Relaxed surfaces of MnVF4 (Cmmm)

Miller indices refer to the conventional cell with roughly a = 6.8 Å, b = 6.9 Å, c = 3.3 Å. A slab's termination, or an adsorbate's site, needn't be the most stable one. Unless it was free, the lattice is the bulk crystal's, which may come from another functional.

A (100) slab (16 F, 4 Mn and 4 V atoms, net moment 8 μB), relaxed in r2SCAN+U:
24
Lattice="3.2864 0 0 0 6.8606 0 0 0 27.4573" pbc="T T F"
F 0 0 7.306
V 1.643 0 8.493
F 1.643 2.139 8.505
F 1.643 4.721 8.505
Mn 0 3.43 8.687
F 0 0 9.883
F 0 3.43 10.749
Mn 0 0 11.96
F 1.643 1.36 12.028
F 1.643 5.5 12.028
V 1.643 3.43 12.079
F 0 3.43 13.372
F 0 0 14.085
V 1.643 0 15.379
F 1.643 2.07 15.43
F 1.643 4.791 15.43
Mn 0 3.43 15.497
F 0 0 16.708
F 0 3.43 17.575
Mn 0 0 18.77
F 1.643 1.291 18.953
V 1.643 3.43 18.965
F 1.643 5.57 18.953
F 0 3.43 20.152

A (110) slab (12 F, 3 Mn and 3 V atoms, net moment 6 μB), relaxed in r2SCAN+U with the first 8 atoms held:
18
Lattice="3.2864 0 0 0 4.8472 0 0 0 28.5596" pbc="T T F"
F 1.643 0.955 11.585
F 0 3.354 12.127
V 1.643 2.428 13.055
F 0 1.501 13.984
F 1.643 3.9 14.526
Mn 0 0.008 15.479
F 1.643 0.963 16.432
F 0 3.363 16.974
F 0 3.221 7.286
V 1.643 2.461 8.21
F 0 1.452 9.114
F 1.643 3.848 9.713
Mn 0 0 10.635
V 1.643 2.429 17.898
F 0 1.482 18.8
F 1.643 3.821 19.426
Mn 0 0.061 20.332
F 1.643 0.716 21.302

A (010) slab (16 F, 4 Mn and 4 V atoms, net moment 8 μB), relaxed in r2SCAN+U:
24
Lattice="3.2864 0 0 0 6.8492 0 0 0 27.55" pbc="T T F"
F 1.643 0 7.308
Mn 0 0 8.5
F 0 2.164 8.609
F 0 4.686 8.609
V 1.643 3.425 8.726
F 1.643 0 9.953
F 1.643 3.425 10.748
V 1.643 0 12.004
F 0 1.32 12.043
F 0 5.529 12.043
Mn 0 3.425 12.128
F 1.643 3.425 13.457
F 1.643 0 14.093
Mn 0 0 15.422
F 0 2.104 15.507
V 1.643 3.425 15.546
F 0 4.745 15.507
F 1.643 0 16.802
F 1.643 3.425 17.597
V 1.643 0 18.824
F 0 1.261 18.941
F 0 5.588 18.941
Mn 0 3.425 19.05
F 1.643 3.425 20.242

A (310) slab (20 F, 5 Mn and 5 V atoms, net moment 10 μB), relaxed in r2SCAN+U with the first 12 atoms held:
30
Lattice="3.2864 0 0 0 10.8458 0 0 0 25.9789" pbc="T T F"
F 1.643 9.565 11.348
F 0 3.669 11.613
Mn 0 0 11.774
F 0 7.177 11.936
F 1.643 1.28 12.2
V 1.643 3.255 12.857
F 1.643 5.229 13.514
F 0 10.179 13.779
Mn 0 6.51 13.94
F 0 2.841 14.102
F 1.643 7.79 14.366
V 1.643 9.764 15.023
F 0 1.313 7.343
V 1.643 1.157 8.514
F 1.643 3.17 9.06
F 0 7.987 9.476
Mn 0 4.36 9.678
F 0 0.823 9.822
F 1.643 5.598 9.893
V 1.643 7.616 10.635
F 1.643 0.892 15.759
F 0 5.738 15.877
Mn 0 2.192 16.074
F 0 9.398 16.26
F 1.643 3.301 16.627
V 1.643 5.361 17.217
F 1.643 7.356 17.802
Mn 0 8.651 18.239
F 0 4.962 18.341
F 1.643 9.681 18.836
